Relaxed structures from a DFT study of interstitial H near the interface of SiO2 on Si(110)

They can include metastable forms and reference structures, such as a clean host or a free molecule. Learned potentials proposed many of the starting structures, and made any amorphous part.

A periodic cell (H7O73Si152, net moment 1 μB), relaxed in r2SCAN:
232
Lattice="10.8886 0 0 0 11.5491 0 -0.1241 0.8352 31.0585" pbc="T T T"
Si 1.532 4.1 0.529
Si 1.511 0.318 0.606
Si 7.936 2.161 0.62
Si 7.97 6.084 0.635
Si 2.876 6.049 0.676
Si 1.446 7.901 0.669
Si 2.735 9.87 0.699
Si 6.639 0.211 0.832
Si 2.915 2.202 0.763
Si 6.683 4.135 0.845
Si 8.081 9.929 0.803
Si 6.699 8.038 0.854
Si 9.514 2.201 2.422
Si 0.041 4.117 2.429
Si 9.531 6.041 2.445
Si 0.025 0.3 2.486
Si 0.006 7.96 2.549
Si 9.554 9.911 2.616
Si 4.082 6.043 2.693
Si 4.004 9.885 2.687
Si 5.356 0.251 2.762
Si 4.061 2.208 2.785
Si 5.41 4.121 2.78
Si 5.394 7.996 2.771
Si 8.195 2.197 4.436
Si 1.306 0.282 4.5
Si 1.3 4.128 4.468
Si 8.198 6.041 4.452
Si 1.31 7.965 4.529
Si 6.827 0.273 4.575
Si 2.649 2.207 4.616
Si 6.845 4.121 4.595
Si 2.667 6.045 4.553
Si 6.841 7.972 4.594
Si 2.649 9.898 4.575
Si 8.191 9.903 4.551
Si -0.023 0.277 6.446
Si 9.509 2.197 6.399
Si 10.86 4.126 6.417
Si 9.504 6.049 6.423
Si 5.44 0.278 6.484
Si 4.07 2.204 6.493
Si 5.448 4.122 6.494
Si 4.072 6.044 6.455
Si 5.438 7.971 6.486
Si 10.859 7.969 6.464
Si 4.07 9.899 6.465
Si 9.515 9.9 6.486
Si 8.163 2.199 8.343
Si 1.353 4.126 8.342
Si 1.36 0.271 8.365
Si 6.787 0.277 8.414
Si 2.717 2.201 8.41
Si 6.791 4.12 8.42
Si 2.71 6.053 8.374
Si 8.139 6.052 8.355
Si 1.344 7.97 8.38
Si 6.777 7.973 8.419
Si 2.712 9.889 8.393
Si 8.139 9.897 8.397
Si 9.569 2.199 10.24
Si 4.07 2.198 10.338
Si 0 4.143 10.272
Si 5.419 4.137 10.34
Si 4.054 6.053 10.306
Si 9.505 6.054 10.276
Si -0.013 7.973 10.315
Si 5.418 7.974 10.344
Si 4.051 9.891 10.333
Si 9.513 9.895 10.309
Si 0.004 11.806 10.296
Si 5.416 11.807 10.335
H 7.16 2.18 10.714
Si 8.055 2.195 12.083
Si 2.683 2.196 12.237
Si 1.339 4.134 12.209
Si 2.701 6.056 12.23
Si 8.152 6.068 12.211
Si 8.165 9.88 12.242
Si 1.338 11.81 12.238
Si 6.764 4.174 12.269
Si 1.332 7.974 12.261
Si 6.779 7.982 12.275
Si 2.7 9.892 12.271
Si 6.763 11.76 12.263
Si 4.066 2.181 14.135
Si 9.504 2.19 14.072
Si -0.036 4.12 14.117
Si 4.073 6.074 14.144
Si 9.499 6.062 14.13
Si 5.398 4.121 14.18
Si -0.019 7.973 14.201
Si 5.415 7.993 14.215
Si 4.025 9.894 14.231
Si 9.498 9.884 14.179
Si -0.033 11.815 14.154
Si 5.404 11.81 14.173
Si 8.199 2.198 16.012
Si 1.445 4.101 15.957
Si 8.068 6.05 15.994
Si 2.703 6.063 16.038
Si 2.761 2.163 16.074
Si 6.777 4.094 16.077
Si 8.075 9.903 16.06
Si 1.309 11.85 16.104
Si 6.778 11.85 16.073
Si 1.291 7.964 16.172
Si 6.702 7.986 16.197
Si 2.656 9.895 16.182
Si 9.49 5.937 17.818
Si 9.622 2.327 17.92
Si 0.163 4.191 17.861
Si 4.107 2.179 18.023
Si 5.445 4.107 18.033
Si 4.019 5.981 17.976
Si 10.67 7.958 18.019
Si 9.409 9.958 17.964
Si -0.059 11.818 18.043
Si 5.45 11.797 18.015
Si 5.276 7.936 18.16
Si 3.982 9.974 18.165
O 8.562 2.757 19.115
O 8.572 5.513 19.131
H 3.201 2.183 19.211
O 0.99 4.333 19.298
O 3.08 5.947 19.327
O 6.415 11.708 19.348
O 6.353 4.133 19.421
O 8.52 10.086 19.354
O 0.852 11.609 19.402
O 6.084 7.667 19.592
O 3.121 10.283 19.551
Si 7.944 4.134 19.715
Si 1.89 5.327 20.218
Si 0.269 7.92 20.305
Si 7.424 10.843 20.264
Si 1.757 10.661 20.36
O 1.018 6.558 20.799
O 1.048 9.267 20.764
H 9.832 7.946 20.95
Si 6.1 8.179 21.121
O 6.654 9.699 21.111
O 8.312 4.107 21.264
O 8.093 11.883 21.305
O 2.491 4.505 21.46
O 1.952 11.464 21.738
O 4.617 8.215 21.786
O 6.972 7.196 22.09
O 3.105 2.098 22.375
O 4.952 3.984 22.356
Si 3.357 3.688 22.524
Si 8.74 4.598 22.723
Si 7.705 0.835 22.794
O 6.609 2.014 22.783
O 9.19 6.162 22.79
Si 2.088 0.977 22.945
O 9.981 3.727 23.25
Si 8.099 7.266 23.273
O 0.715 1.691 23.424
Si 6.087 3.417 23.379
Si 4.44 8.335 23.393
O 8.412 8.861 23.439
O 9.036 1.286 23.564
O 7.375 4.378 23.591
O 7.023 11.168 23.578
O 3.193 9.271 23.767
Si 10.22 2.294 23.969
O 4.126 6.858 24.002
O 5.814 8.928 24.029
O 2.938 4.055 24.055
Si 7.227 9.709 24.194
O 2.686 11.771 24.251
H 0.352 9.216 24.643
O 0.777 10.076 24.616
O 5.348 3.276 24.825
O 7.831 6.843 24.835
Si 2.377 10.261 24.758
Si 3.9 3.797 25.344
Si 3.614 6.695 25.535
O 10.139 2.533 25.577
O 2.01 6.958 25.628
O 7.597 9.91 25.756
O 10.295 7.164 25.908
O 9.088 4.884 26.125
O 4.005 5.23 26.102
Si 8.818 6.478 26.072
H 6.708 0.707 26.28
O 3.266 2.676 26.302
O 2.856 10.016 26.291
O 4.373 7.845 26.368
Si 9.472 3.437 26.742
Si 0.813 7.027 26.71
Si 6.779 10.883 26.78
O 5.305 10.286 26.953
Si 4.073 9.278 27.062
O 8.131 2.799 27.4
O 8.143 7.04 27.425
O 1.375 1.295 27.571
Si 2.652 2.267 27.727
O 0.884 5.738 27.653
O 1.026 8.287 27.686
O 10.478 3.574 28.007
O 7.482 10.852 28.236
O 9.867 12.015 28.344
O 2.182 3.614 28.501
O 9.695 9.412 28.496
O 3.741 1.469 28.625
Si 0.802 4.452 28.605
O 3.861 8.902 28.626
O 7.373 4.952 28.702
Si 0.544 12.112 28.745
O 5.928 2.833 28.844
Si 7.45 3.353 28.764
Si 7.419 6.551 28.777
O 5.912 7.145 28.856
Si 0.369 9.168 28.852
O 1.12 10.604 28.917
Si 8.938 10.792 28.883
Si 4.764 7.996 29.627
Si 4.809 2.047 29.691
O 8.302 2.911 30.083
O 8.299 6.98 30.083
O 0.676 1.325 30.172
O 0.568 4.872 30.15
O 0.484 8.498 30.316
O 3.767 6.996 30.425
O 5.535 0.885 30.548
O 8.864 10.876 30.49
O 5.52 8.996 30.645
H 3.551 10.704 30.614
O 4.015 3.03 30.702
H 5.596 5.032 30.774

A periodic cell (H7O73Si152, net moment 1 μB), relaxed in r2SCAN:
232
Lattice="10.8886 0 0 0 11.5491 0 -0.1241 0.8352 31.0585" pbc="T T T"
Si 1.523 4.099 0.532
Si 1.501 0.319 0.61
Si 7.925 2.16 0.622
Si 7.958 6.083 0.638
Si 2.866 6.048 0.678
Si 1.437 7.9 0.668
Si 2.724 9.871 0.702
Si 6.629 0.209 0.828
Si 2.907 2.202 0.763
Si 6.67 4.134 0.841
Si 8.07 9.927 0.804
Si 6.685 8.037 0.859
Si 9.501 2.2 2.43
Si 0.029 4.115 2.432
Si 9.519 6.04 2.445
Si 0.012 0.3 2.49
Si -0.007 7.959 2.545
Si 9.543 9.909 2.617
Si 4.068 6.041 2.697
Si 3.99 9.888 2.692
Si 5.346 0.251 2.757
Si 4.05 2.208 2.786
Si 5.399 4.12 2.775
Si 5.378 7.996 2.775
Si 1.285 0.287 4.509
Si 8.184 2.195 4.451
Si 1.282 4.124 4.475
Si 8.189 6.042 4.452
Si 1.297 7.964 4.523
Si 6.819 0.269 4.567
Si 2.635 2.206 4.617
Si 6.837 4.121 4.588
Si 2.649 6.043 4.554
Si 6.829 7.971 4.595
Si 2.628 9.899 4.577
Si 8.182 9.899 4.551
Si 9.487 2.196 6.425
Si 10.842 4.123 6.431
Si 9.499 6.054 6.42
Si 5.417 0.269 6.458
Si 10.846 0.276 6.463
Si 4.057 2.203 6.491
Si 5.427 4.128 6.471
Si 4.054 6.047 6.454
Si 5.426 7.97 6.487
Si 10.861 7.968 6.465
Si 4.049 9.892 6.464
Si 9.509 9.892 6.483
Si 1.35 0.269 8.374
Si 2.703 2.199 8.406
Si 1.343 4.125 8.351
Si 6.76 4.173 8.393
Si 2.707 6.047 8.385
Si 8.143 6.067 8.352
Si 1.345 7.968 8.385
Si 6.763 7.972 8.423
Si 2.708 9.89 8.404
Si 8.144 9.877 8.397
Si 6.752 11.768 8.383
Si 8.07 2.197 8.458
H 7.044 2.147 9.757
Si 4.065 2.196 10.322
Si 9.553 2.196 10.302
Si -0.007 4.136 10.281
Si 5.415 4.135 10.323
Si 4.051 6.052 10.323
Si 9.505 6.053 10.28
Si -0.013 7.971 10.318
Si 4.047 9.887 10.349
Si 9.514 9.893 10.314
Si -0.002 11.81 10.306
Si 5.411 11.804 10.318
Si 5.415 7.972 10.356
Si 2.689 2.195 12.233
Si 8.159 2.192 12.203
Si 1.34 4.131 12.216
Si 6.795 4.121 12.232
Si 2.697 6.056 12.242
Si 8.148 6.052 12.209
Si 8.161 9.893 12.24
Si 1.34 11.81 12.247
Si 6.796 11.81 12.224
Si 1.33 7.973 12.267
Si 6.788 7.981 12.278
Si 2.698 9.89 12.282
Si 4.076 2.179 14.13
Si 9.521 2.189 14.116
Si -0.023 4.119 14.135
Si 4.09 6.066 14.14
Si 9.502 6.055 14.129
Si 5.427 11.819 14.144
Si 5.42 4.109 14.15
Si -0.022 7.973 14.202
Si 5.424 7.991 14.216
Si 4.045 9.9 14.228
Si 9.501 9.889 14.178
Si -0.019 11.814 14.174
Si 8.211 2.196 16.046
Si 1.463 4.103 15.965
Si 8.077 6.047 15.997
Si 2.721 6.062 16.036
Si 2.775 2.161 16.073
Si 6.785 4.091 16.064
Si 8.082 9.904 16.063
Si 1.328 11.844 16.115
Si 6.784 11.851 16.063
Si 1.306 7.964 16.165
Si 6.712 7.985 16.199
Si 2.677 9.895 16.183
Si 9.505 5.936 17.818
Si 9.635 2.326 17.944
Si 0.176 4.188 17.866
Si 4.12 2.178 18.02
Si 5.454 4.107 18.021
Si 4.03 5.982 17.977
Si 10.686 7.959 18.016
Si 9.422 9.958 17.966
Si 5.459 11.794 18.008
Si -0.045 11.818 18.051
Si 5.288 7.935 18.164
Si 3.994 9.971 18.171
O 8.593 5.515 19.137
H 3.213 2.184 19.208
O 8.597 2.761 19.157
O 1 4.332 19.304
O 3.089 5.949 19.326
O 6.437 11.708 19.333
O 6.371 4.13 19.401
O 8.537 10.082 19.36
O 0.864 11.606 19.411
O 6.095 7.662 19.597
O 3.133 10.28 19.557
Si 7.956 4.141 19.723
Si 1.901 5.329 20.219
Si 0.28 7.92 20.305
Si 7.435 10.843 20.261
Si 1.77 10.658 20.367
O 1.028 6.559 20.802
O 1.06 9.265 20.771
H 9.841 7.945 20.947
Si 6.107 8.181 21.123
O 6.658 9.703 21.107
O 8.284 4.136 21.28
O 8.096 11.883 21.306
O 2.504 4.508 21.461
O 1.963 11.462 21.745
O 4.623 8.217 21.788
O 6.979 7.201 22.096
O 3.113 2.1 22.379
O 4.961 3.987 22.365
Si 3.366 3.69 22.526
Si 8.737 4.604 22.736
Si 7.71 0.835 22.795
O 6.619 2.018 22.789
O 9.194 6.166 22.81
Si 2.095 0.98 22.949
O 9.981 3.724 23.243
Si 8.101 7.273 23.282
O 0.722 1.695 23.427
Si 6.093 3.418 23.39
Si 4.442 8.337 23.394
O 8.415 8.867 23.447
O 9.044 1.279 23.564
O 7.381 4.377 23.616
O 7.022 11.171 23.579
O 3.196 9.274 23.767
Si 10.223 2.294 23.968
O 4.125 6.861 24.003
O 5.815 8.93 24.033
O 2.941 4.059 24.056
Si 7.227 9.714 24.199
O 2.691 11.775 24.257
H 0.356 9.218 24.623
O 0.779 10.079 24.614
O 5.347 3.271 24.832
O 7.824 6.851 24.844
Si 2.378 10.263 24.758
Si 3.898 3.798 25.347
Si 3.613 6.696 25.536
O 10.136 2.538 25.575
O 2.008 6.958 25.629
O 7.593 9.918 25.761
O 10.291 7.166 25.911
O 9.082 4.888 26.127
O 4.005 5.231 26.104
Si 8.813 6.482 26.077
H 6.695 0.711 26.288
O 3.257 2.68 26.303
O 2.853 10.016 26.293
O 4.371 7.845 26.371
Si 9.467 3.44 26.742
Si 0.811 7.03 26.711
Si 6.772 10.887 26.785
O 5.3 10.285 26.961
Si 4.068 9.277 27.065
O 8.127 2.801 27.401
O 8.139 7.043 27.431
O 1.367 1.298 27.574
Si 2.645 2.27 27.728
O 0.881 5.742 27.657
O 1.023 8.291 27.685
O 10.473 3.578 28.007
O 7.475 10.856 28.241
O 9.86 12.017 28.349
O 2.176 3.617 28.505
O 9.69 9.414 28.494
O 3.735 1.471 28.623
Si 0.796 4.455 28.607
O 3.852 8.899 28.628
O 7.371 4.953 28.706
Si 0.537 12.115 28.748
O 5.923 2.837 28.845
Si 7.445 3.354 28.765
Si 7.413 6.552 28.781
O 5.904 7.144 28.86
Si 0.364 9.171 28.85
O 1.113 10.607 28.92
Si 8.932 10.793 28.885
Si 4.755 7.994 29.629
Si 4.803 2.048 29.689
O 8.296 2.91 30.086
O 8.29 6.984 30.088
O 0.668 1.327 30.175
O 0.559 4.872 30.152
O 0.478 8.498 30.313
O 3.758 6.993 30.428
O 5.53 0.883 30.542
O 8.858 10.87 30.494
O 5.509 8.995 30.647
H 3.542 10.707 30.619
O 4.008 3.027 30.704
H 5.587 5.031 30.768

A periodic cell (H7O73Si152, charge +1), relaxed in r2SCAN:
232
Lattice="10.8886 0 0 0 11.5491 0 -0.1241 0.8352 31.0585" pbc="T T T"
Si 1.538 4.1 0.514
Si 1.516 0.317 0.588
Si 7.938 2.158 0.598
Si 7.972 6.081 0.625
Si 2.92 2.202 0.746
Si 2.879 6.049 0.662
Si 1.45 7.9 0.655
Si 2.738 9.869 0.679
Si 6.643 0.208 0.817
Si 6.686 4.132 0.831
Si 6.704 8.036 0.843
Si 8.085 9.926 0.79
Si 9.522 2.199 2.392
Si 0.045 4.116 2.411
Si 9.537 6.04 2.431
Si 0.03 0.297 2.469
Si 0.011 7.958 2.537
Si 9.56 9.908 2.602
Si 5.357 0.248 2.746
Si 4.086 6.043 2.68
Si 4.007 9.882 2.669
Si 4.065 2.206 2.77
Si 5.411 4.119 2.764
Si 5.397 7.994 2.759
Si 8.193 2.194 4.393
Si 1.306 4.128 4.448
Si 8.204 6.041 4.435
Si 1.312 0.279 4.479
Si 2.67 6.044 4.537
Si 1.313 7.963 4.515
Si 8.196 9.899 4.534
Si 6.832 0.268 4.556
Si 2.65 2.205 4.599
Si 6.85 4.121 4.577
Si 6.847 7.97 4.578
Si 2.652 9.894 4.557
Si 9.526 2.194 6.338
Si -0.018 0.266 6.424
Si -0.023 4.131 6.394
Si 4.077 6.045 6.437
Si 9.508 6.051 6.406
Si 4.073 9.893 6.446
Si 5.438 0.274 6.461
Si 4.073 2.201 6.473
Si 5.447 4.121 6.472
Si -0.019 7.966 6.455
Si 5.444 7.968 6.468
Si 9.518 9.892 6.47
Si 8.13 2.196 8.239
Si 1.376 0.261 8.336
Si 1.372 4.134 8.311
Si 8.142 6.055 8.337
Si 6.785 0.262 8.391
Si 2.719 2.2 8.389
Si 6.789 4.13 8.4
Si 2.73 6.057 8.366
Si 1.35 7.968 8.378
Si 6.772 7.97 8.408
Si 2.73 9.882 8.384
Si 8.142 9.888 8.38
Si 9.73 2.193 9.949
Si 5.416 0.277 10.314
Si 4.052 2.196 10.326
Si 5.418 4.114 10.321
Si 0.03 4.183 10.254
Si 4.064 6.048 10.31
Si 9.489 6.058 10.266
Si -0.012 7.97 10.314
Si 5.427 7.972 10.343
Si 4.061 9.892 10.334
Si 9.495 9.883 10.301
Si 0.033 11.759 10.281
H 8.641 2.203 11.113
Si 2.684 2.194 12.239
Si 1.337 4.127 12.216
Si 2.699 6.054 12.231
Si 8.153 6.058 12.215
Si 8.165 9.886 12.247
Si 1.338 11.813 12.247
Si 6.718 4.185 12.281
Si 1.329 7.973 12.261
Si 6.777 7.98 12.278
Si 2.7 9.891 12.27
Si 6.719 11.746 12.271
Si 7.915 2.191 12.529
Si 4.049 2.179 14.149
Si -0.025 4.14 14.137
Si 9.491 6.064 14.14
Si 9.555 2.189 14.174
Si 5.366 4.127 14.206
Si 4.052 6.083 14.159
Si -0.019 7.972 14.206
Si 5.412 7.991 14.222
Si 4.006 9.881 14.246
Si 9.49 9.879 14.189
Si -0.021 11.791 14.176
Si 5.373 11.8 14.196
Si 1.445 4.105 15.98
Si 8.065 6.05 16.005
Si 2.752 2.161 16.092
Si 8.189 2.195 16.073
Si 6.769 4.097 16.09
Si 2.695 6.07 16.058
Si 8.07 9.898 16.071
Si 1.312 11.84 16.128
Si 6.77 11.843 16.082
Si 1.276 7.963 16.19
Si 6.695 7.984 16.206
Si 2.652 9.886 16.203
Si 9.485 5.937 17.833
Si 0.158 4.191 17.884
Si 4.102 2.176 18.037
Si 9.623 2.324 17.971
Si 5.434 4.107 18.049
Si 4.015 5.987 17.994
Si 10.664 7.956 18.041
Si 9.404 9.953 17.98
Si 5.444 11.794 18.028
Si -0.063 11.81 18.067
Si 5.28 7.934 18.177
Si 3.985 9.966 18.183
O 8.555 5.513 19.133
H 3.19 2.178 19.22
O 8.565 2.759 19.159
O 0.996 4.334 19.309
O 3.067 5.965 19.335
O 6.422 11.715 19.347
O 6.347 4.125 19.428
O 8.511 10.081 19.361
O 0.859 11.595 19.41
O 6.095 7.665 19.598
O 3.124 10.274 19.563
Si 7.934 4.141 19.741
Si 1.891 5.329 20.237
Si 0.266 7.918 20.332
Si 7.42 10.847 20.276
Si 1.764 10.654 20.38
O 1.008 6.552 20.817
O 1.054 9.261 20.78
H 9.825 7.952 20.965
Si 6.103 8.178 21.131
O 6.641 9.705 21.111
O 8.295 4.136 21.285
O 8.096 11.886 21.308
O 2.508 4.504 21.463
O 1.964 11.467 21.745
O 4.617 8.207 21.786
O 6.984 7.2 22.092
O 3.123 2.099 22.377
O 4.967 3.991 22.366
Si 3.374 3.689 22.533
Si 8.745 4.609 22.745
Si 7.716 0.84 22.802
O 6.628 2.026 22.787
O 9.199 6.172 22.806
Si 2.104 0.984 22.953
O 9.99 3.728 23.243
Si 8.105 7.277 23.281
O 0.731 1.701 23.422
Si 6.1 3.423 23.394
Si 4.44 8.335 23.396
O 8.414 8.872 23.44
O 9.054 1.282 23.56
O 7.386 4.383 23.618
O 7.026 11.175 23.58
O 3.193 9.271 23.764
Si 10.233 2.297 23.966
O 4.133 6.857 24.004
O 5.816 8.933 24.022
O 2.947 4.056 24.06
Si 7.227 9.716 24.198
O 2.697 11.773 24.256
O 0.778 10.086 24.607
H 0.345 9.231 24.654
O 5.355 3.273 24.835
O 7.832 6.855 24.841
Si 2.378 10.261 24.757
Si 3.907 3.799 25.351
Si 3.622 6.696 25.538
O 10.149 2.538 25.573
O 2.019 6.961 25.627
O 7.591 9.915 25.76
O 10.302 7.171 25.903
O 9.097 4.89 26.117
O 4.012 5.232 26.108
Si 8.826 6.484 26.07
H 6.706 0.714 26.286
O 3.269 2.678 26.305
O 2.851 10.011 26.291
O 4.382 7.848 26.368
Si 9.477 3.442 26.733
Si 0.82 7.028 26.705
Si 6.773 10.89 26.783
O 5.298 10.296 26.956
Si 4.072 9.28 27.06
O 8.13 2.803 27.382
O 8.155 7.041 27.426
O 1.373 1.293 27.564
O 0.888 5.735 27.645
Si 2.65 2.264 27.725
O 1.03 8.284 27.687
O 10.475 3.575 28.006
O 7.476 10.852 28.241
O 9.864 12.014 28.335
O 2.179 3.608 28.506
O 9.693 9.409 28.488
O 3.735 1.463 28.626
Si 0.801 4.452 28.597
O 3.86 8.902 28.625
Si 7.449 3.352 28.745
O 7.37 4.951 28.7
Si 0.541 12.111 28.735
O 5.929 2.826 28.831
Si 7.424 6.549 28.771
Si 0.367 9.167 28.845
O 5.92 7.15 28.854
O 1.116 10.604 28.919
Si 8.938 10.79 28.873
Si 4.768 7.997 29.619
Si 4.811 2.043 29.679
O 8.302 2.906 30.066
O 0.566 4.876 30.144
O 8.306 6.975 30.079
O 0.672 1.326 30.163
O 0.478 8.498 30.312
O 3.775 6.991 30.419
O 5.537 0.881 30.54
O 8.873 10.873 30.485
O 5.518 8.996 30.643
H 3.56 10.702 30.6
O 4.027 3.029 30.698
H 5.594 5.034 30.766

A periodic cell (H7O73Si152, charge +1), relaxed in r2SCAN:
232
Lattice="10.8886 0 0 0 11.5491 0 -0.1241 0.8352 31.0585" pbc="T T T"
Si 1.529 4.098 0.518
Si 1.506 0.317 0.592
Si 7.928 2.158 0.61
Si 7.961 6.081 0.626
Si 2.87 6.047 0.666
Si 1.441 7.899 0.657
Si 2.728 9.869 0.684
Si 6.633 0.207 0.82
Si 2.911 2.2 0.75
Si 6.675 4.132 0.833
Si 6.692 8.036 0.846
Si 8.075 9.925 0.792
Si 9.508 2.199 2.414
Si 0.033 4.115 2.417
Si 9.524 6.039 2.433
Si 0.018 0.298 2.474
Si -0.002 7.957 2.536
Si 9.55 9.909 2.605
Si 4.074 6.04 2.685
Si 3.996 9.883 2.674
Si 5.349 0.249 2.75
Si 4.055 2.206 2.775
Si 5.403 4.118 2.768
Si 5.385 7.994 2.762
Si 8.187 2.195 4.429
Si 8.19 6.042 4.437
Si 1.298 0.279 4.485
Si 1.291 4.124 4.455
Si 2.656 6.042 4.541
Si 1.3 7.961 4.514
Si 8.187 9.9 4.537
Si 6.821 0.269 4.56
Si 2.638 2.204 4.603
Si 6.84 4.12 4.581
Si 6.835 7.973 4.58
Si 2.636 9.893 4.558
Si 10.858 0.266 6.433
Si 9.51 2.187 6.394
Si 10.843 4.131 6.402
Si 4.075 6.05 6.432
Si 9.497 6.056 6.406
Si 4.049 9.891 6.449
Si 5.412 0.266 6.451
Si 4.058 2.201 6.478
Si 5.437 4.121 6.473
Si 5.436 7.974 6.471
Si 10.859 7.969 6.455
Si 9.507 9.893 6.473
Si 8.084 2.177 8.283
Si 1.391 4.142 8.286
Si 8.134 6.048 8.335
Si 6.741 0.239 8.384
Si 1.344 0.273 8.352
Si 2.713 2.193 8.404
Si 6.767 4.128 8.407
Si 2.74 6.077 8.366
Si 1.347 7.977 8.372
Si 6.766 7.968 8.41
Si 2.712 9.898 8.392
Si 8.134 9.886 8.383
Si 9.269 1.868 10.27
Si 4.058 2.196 10.329
Si 5.414 4.123 10.329
Si 0.206 4.45 10.275
Si 4.068 6.056 10.314
Si 9.47 6.121 10.275
Si 0.006 7.991 10.316
Si 5.428 7.978 10.349
Si 4.048 9.889 10.339
Si 9.488 9.868 10.309
Si 0.008 11.747 10.298
Si 5.407 11.811 10.324
H 10.188 3.154 10.385
Si 2.689 2.195 12.236
Si 6.776 4.124 12.242
Si 8.147 6.046 12.226
Si 8.077 2.155 12.262
Si 1.394 4.167 12.271
Si 2.741 6.094 12.254
Si 1.335 7.987 12.274
Si 6.78 7.973 12.285
Si 2.702 9.905 12.279
Si 8.157 9.88 12.251
Si 1.327 11.819 12.256
Si 6.745 11.765 12.257
Si 4.065 2.18 14.142
Si 9.527 2.183 14.111
Si -0.035 4.129 14.141
Si 9.498 6.064 14.142
Si 5.413 4.11 14.17
Si 4.101 6.076 14.167
Si -0.019 7.976 14.211
Si 5.427 8 14.231
Si 4.024 9.893 14.244
Si 9.495 9.886 14.187
Si -0.023 11.806 14.184
Si 5.398 11.808 14.179
Si 8.21 2.2 16.042
Si 1.454 4.102 15.972
Si 2.711 6.063 16.047
Si 8.069 6.051 16.005
Si 2.766 2.161 16.085
Si 6.782 4.092 16.079
Si 8.081 9.907 16.073
Si 1.321 11.844 16.126
Si 6.783 11.853 16.074
Si 1.295 7.962 16.182
Si 6.71 7.992 16.212
Si 2.664 9.891 16.198
Si 9.497 5.938 17.828
Si 9.631 2.326 17.949
Si 0.169 4.191 17.877
Si 4.113 2.178 18.032
Si 5.446 4.108 18.038
Si 4.024 5.985 17.988
Si 10.678 7.957 18.032
Si 9.418 9.958 17.978
Si 5.457 11.797 18.02
Si -0.051 11.818 18.065
Si 5.284 7.936 18.175
Si 3.993 9.972 18.18
O 8.571 2.761 19.137
O 8.573 5.515 19.133
H 3.199 2.181 19.213
O 1.002 4.335 19.304
O 3.079 5.959 19.33
O 6.435 11.712 19.338
O 6.359 4.132 19.417
O 8.526 10.08 19.361
O 0.866 11.605 19.413
O 6.094 7.662 19.598
O 3.132 10.283 19.56
Si 7.947 4.14 19.73
Si 1.899 5.329 20.231
Si 0.277 7.92 20.323
Si 7.43 10.844 20.271
Si 1.771 10.659 20.377
O 1.019 6.554 20.81
O 1.063 9.264 20.772
H 9.835 7.952 20.957
Si 6.104 8.178 21.129
O 6.648 9.703 21.106
O 8.305 4.125 21.276
O 8.099 11.884 21.306
O 2.509 4.505 21.461
O 1.966 11.465 21.748
O 4.619 8.211 21.785
O 6.982 7.199 22.092
O 3.119 2.098 22.377
O 4.966 3.987 22.363
Si 3.373 3.688 22.53
Si 8.746 4.604 22.738
Si 7.715 0.837 22.799
O 6.624 2.02 22.787
O 9.198 6.168 22.801
Si 2.102 0.983 22.955
O 9.989 3.727 23.247
Si 8.104 7.272 23.28
O 0.729 1.698 23.426
Si 6.098 3.419 23.39
Si 4.44 8.335 23.395
O 8.415 8.867 23.443
O 9.051 1.281 23.561
O 7.386 4.38 23.608
O 7.028 11.171 23.578
O 3.194 9.272 23.764
Si 10.231 2.294 23.968
O 4.128 6.858 24.003
O 5.816 8.931 24.024
O 2.947 4.057 24.058
Si 7.228 9.713 24.198
O 2.697 11.773 24.259
H 0.348 9.227 24.63
O 0.778 10.084 24.606
O 5.354 3.273 24.832
O 7.829 6.848 24.839
Si 2.377 10.262 24.756
Si 3.906 3.799 25.349
Si 3.618 6.695 25.536
O 10.143 2.534 25.576
O 2.014 6.959 25.628
O 7.589 9.914 25.761
O 10.297 7.165 25.906
O 9.088 4.885 26.123
O 4.01 5.232 26.106
Si 8.82 6.479 26.071
H 6.698 0.711 26.284
O 3.266 2.679 26.305
O 2.848 10.01 26.291
O 4.378 7.846 26.368
Si 9.472 3.438 26.737
Si 0.815 7.027 26.706
Si 6.769 10.888 26.782
O 5.296 10.291 26.961
Si 4.068 9.277 27.06
O 8.129 2.799 27.394
O 8.145 7.038 27.426
O 1.371 1.294 27.566
Si 2.648 2.266 27.724
O 0.886 5.737 27.651
O 1.024 8.286 27.686
O 10.473 3.574 28.007
O 7.473 10.856 28.24
O 9.86 12.015 28.339
O 2.176 3.609 28.508
O 9.688 9.411 28.491
O 3.734 1.465 28.626
Si 0.798 4.451 28.599
O 3.852 8.897 28.625
O 7.371 4.949 28.709
Si 0.537 12.111 28.737
O 5.928 2.828 28.843
Si 7.449 3.35 28.757
Si 7.418 6.548 28.773
Si 0.362 9.168 28.845
O 5.911 7.144 28.858
O 1.112 10.604 28.921
Si 8.932 10.792 28.875
Si 4.759 7.993 29.62
Si 4.806 2.043 29.683
O 8.3 2.906 30.08
O 0.561 4.872 30.147
O 8.297 6.979 30.082
O 0.667 1.326 30.166
O 0.474 8.496 30.312
O 3.766 6.989 30.423
O 5.528 0.878 30.544
O 8.864 10.873 30.487
O 5.509 8.994 30.644
H 3.55 10.702 30.605
O 4.018 3.026 30.703
H 5.583 5.031 30.769
